Relaxed surfaces of TiZrN4Zn2 (Pc)

Miller indices refer to the conventional cell with roughly a = 5.2 Å, b = 6.4 Å, c = 5.5 Å, beta = 90.2°. A slab's termination, or an adsorbate's site, needn't be the most stable one. Unless it was free, the lattice is the bulk crystal's, which may come from another functional.

A (102) slab (40 N, 10 Ti, 20 Zn and 10 Zr atoms), relaxed in r2SCAN with the first 24 atoms held:
80
Lattice="6.396 0 0 0 11.8494 0 0 0 25.6889" pbc="T T F"
Zn 2.358 2.907 10.915
Zn 5.625 2.944 10.856
Zn 4.038 8.832 10.915
Zn 0.771 8.869 10.856
N 5.683 5.882 12.349
N 0.713 11.807 12.349
N 2.308 5.836 12.462
N 4.088 11.761 12.462
Zr 4.031 4.57 12.732
Ti 0.766 4.682 12.718
Zr 2.365 10.494 12.732
Ti 5.63 10.607 12.718
N 2.396 2.948 12.969
N 5.616 2.989 13.009
N 0.78 8.913 13.009
N 4 8.873 12.969
Zn 4.038 1.629 13.34
Zn 0.771 1.666 13.28
Zn 2.358 7.554 13.34
Zn 5.625 7.591 13.28
N 0.713 4.605 14.774
N 5.683 10.529 14.774
N 4.088 4.559 14.887
N 2.308 10.483 14.887
N 0.723 2.436 7.551
N 5.673 8.36 7.551
N 4.11 2.428 7.663
N 2.286 8.353 7.663
Zr 2.42 1.296 7.907
Zn 0.805 4.306 7.87
Zr 3.976 7.221 7.907
Zn 5.591 10.231 7.87
Ti 5.634 1.391 8.027
Ti 0.762 7.316 8.027
Zn 4.03 4.251 8.145
N 2.397 5.531 8.099
Zn 2.366 10.176 8.145
N 3.999 11.455 8.099
N 5.633 5.543 8.249
N 0.763 11.468 8.249
N 2.339 1.181 10.014
N 5.685 1.216 9.998
N 0.711 7.14 9.998
N 4.057 7.105 10.014
Zr 2.356 5.737 10.221
Ti 5.595 5.877 10.173
Zr 4.04 11.662 10.221
Ti 0.801 11.801 10.173
N 4.001 4.209 10.62
N 2.395 10.133 10.62
N 0.794 4.225 10.765
N 5.602 10.15 10.765
Ti 5.639 3.393 15.001
Ti 0.757 9.317 15.001
Zr 2.377 3.332 15.09
Zr 4.019 9.256 15.09
N 0.754 1.73 15.449
N 3.979 1.679 15.445
N 2.417 7.604 15.445
N 5.642 7.655 15.449
Zn 5.603 0.371 15.648
Zn 0.793 6.295 15.648
Zn 2.377 0.345 15.71
Zn 4.019 6.27 15.71
Ti 0.676 2.005 17.364
N 2.285 3.207 17.421
N 5.667 3.251 17.383
Ti 5.719 7.93 17.364
N 4.111 9.131 17.421
N 0.729 9.176 17.383
Zr 3.957 1.897 17.509
Zr 2.439 7.822 17.509
N 2.484 0.326 17.807
N 5.695 0.428 17.789
N 3.912 6.251 17.807
N 0.701 6.352 17.789
Zn 2.273 5.05 17.888
Zn 5.517 5.106 17.861
Zn 0.879 11.031 17.861
Zn 4.123 10.974 17.888

A (010) slab (16 N, 4 Ti, 8 Zn and 4 Zr atoms), relaxed in r2SCAN:
32
Lattice="5.2415 0 0 -0.0224 5.4814 0 0 0 26.3668" pbc="T T F"
Zn 2.503 2.539 7.384
N 0.91 1.557 7.494
N 3.86 3.839 7.627
Ti 5.072 0.011 7.854
Zr 5.166 2.697 8.991
N 0.908 4.6 9.101
N 3.948 0.903 9.151
Zn 2.816 4.702 9.177
N 0.959 1.892 10.836
Zn 2.882 1.895 10.831
N 3.889 3.652 10.838
Zr 5.215 5.43 10.91
N 3.922 0.943 12.349
Ti 0.055 2.662 12.313
Zn 2.884 4.532 12.445
N 0.94 4.47 12.497
N 0.951 1.729 13.87
Zn 2.895 1.791 13.922
N 3.91 3.684 14.018
Ti 0.044 5.403 14.054
N 3.9 0.912 15.529
Zr 5.226 2.689 15.457
N 0.948 4.633 15.531
Zn 2.871 4.635 15.536
Zn 2.827 1.962 17.189
N 3.937 3.644 17.216
N 0.919 1.859 17.266
Zr 5.155 5.438 17.376
Ti 5.061 2.752 18.513
N 3.871 1.098 18.74
N 0.899 4.298 18.873
Zn 2.492 5.279 18.983

A (101) slab (24 N, 6 Ti, 12 Zn and 6 Zr atoms), relaxed in r2SCAN with the first 16 atoms held:
48
Lattice="6.396 0 0 0 7.5996 0 0 0 25.0067" pbc="T T F"
Zn 2.358 2.568 11.325
Zn 5.625 2.622 11.281
N 4 3.936 11.394
N 0.78 3.962 11.446
Zr 2.365 5.549 11.687
Ti 5.63 5.659 11.709
N 0.713 6.915 11.743
N 4.088 6.835 11.836
Zn 0.771 0.637 13.171
Zn 4.038 0.583 13.215
N 2.396 1.951 13.285
N 5.616 1.977 13.336
Zr 4.031 3.564 13.578
Ti 0.766 3.675 13.6
N 5.683 4.93 13.634
N 2.308 4.85 13.726
N 3.973 0.299 7.593
Zn 2.372 6.722 7.635
Zn 5.593 6.81 7.601
N 0.791 0.305 7.665
Zr 2.396 1.981 7.929
N 4.101 3.145 8.045
N 0.716 3.19 7.997
Ti 5.632 2.049 8.05
Zn 0.762 4.6 9.311
Zn 4.047 4.535 9.37
N 2.39 5.93 9.487
N 5.616 5.967 9.539
Ti 0.774 0.028 9.849
N 2.31 1.261 9.902
N 5.691 1.298 9.88
Zr 4.022 7.562 9.851
Zn 5.605 6.257 15.032
Zn 2.405 6.219 15.067
N 0.787 7.598 15.185
N 3.997 7.584 15.193
N 0.709 2.979 15.537
Zr 2.37 1.664 15.583
Ti 5.617 1.698 15.603
N 4.086 2.906 15.652
Zn 4.117 4.41 16.824
Zn 0.869 4.453 16.787
N 2.481 5.55 17.045
N 5.69 5.638 17.071
Ti 0.732 7.269 17.11
N 5.681 0.874 17.332
Zr 3.968 7.169 17.272
N 2.287 0.773 17.452

A (12-1) slab (40 N, 10 Ti, 20 Zn and 10 Zr atoms), relaxed in r2SCAN with the first 22 atoms held:
80
Lattice="7.5686 0 0 0.34 9.9271 0 0 0 25.8146" pbc="T T F"
Zn 7.252 2.799 10.934
Zn 1.707 5.313 10.892
Zn 5.275 0.354 10.977
Zn 3.684 7.846 10.953
N 1.931 0.917 12.443
N 4.004 3.454 12.391
N 5.981 6.053 12.53
N 0.293 8.475 12.576
Zr 1.936 3.028 12.826
Ti 7.545 0.46 12.898
Zr 3.913 5.552 12.877
Ti 5.907 7.949 12.949
N 5.38 0.324 13.031
N 7.307 2.838 13.026
N 1.715 5.323 13.03
N 3.743 7.795 13.061
Zn 5.321 2.41 13.338
Zn 7.299 4.943 13.399
Zn 1.66 7.378 13.423
Zn 3.638 9.823 13.38
N 0.05 0.551 14.837
N 5.885 7.941 14.889
N 4.275 9.319 7.499
N 5.954 2.021 7.645
N 2.176 6.714 7.673
Zn 5.727 8.135 7.797
N 0.263 4.359 7.864
Zn 7.314 0.767 7.997
Zr 4.024 1.381 7.989
Zn 3.714 5.654 7.989
Zr 2.365 8.73 7.985
Ti 6.033 3.828 8.143
Ti 0.402 6.205 8.126
N 5.701 6.121 8.158
N 7.642 8.676 8.181
N 1.706 1.188 8.35
Zn 1.69 3.243 8.406
N 3.706 3.667 8.355
N 3.915 1.437 10.107
N 5.864 3.854 10.102
N 0.338 6.39 10.075
N 2.344 8.938 10.103
Ti 1.913 0.964 10.299
Ti 3.918 3.39 10.294
Zr 5.803 6 10.295
Zr 7.776 8.527 10.32
N 1.713 3.258 10.709
N 7.305 0.777 10.845
N 3.66 5.812 10.793
N 5.639 8.246 10.888
N 2.011 3.208 15.084
N 3.846 5.672 15.136
Ti 3.93 7.621 15.05
Zr 5.594 0.101 15.186
Zr 7.567 2.618 15.195
Ti 1.99 5.112 15.253
N 5.302 2.422 15.567
N 7.274 4.914 15.56
N 1.737 7.363 15.553
N 3.696 9.764 15.571
Zn 3.276 1.974 15.793
Zn 5.216 4.521 15.781
Zn 7.241 6.971 15.795
Zn 1.653 9.428 15.786
N 5.587 0.327 17.522
Ti 5.499 2.32 17.494
N 7.435 2.742 17.497
Ti 7.429 4.746 17.464
N 1.806 5.071 17.468
Zr 1.883 7.181 17.644
Zr 3.867 9.712 17.701
N 3.305 2.005 17.915
N 5.291 4.42 17.874
N 7.239 6.915 17.913
N 1.621 9.476 17.907
Zn 1.306 1.566 17.972
Zn 3.31 3.99 17.963
N 3.886 7.654 17.964
Zn 7.251 8.962 18.002
Zn 5.305 6.422 18.105
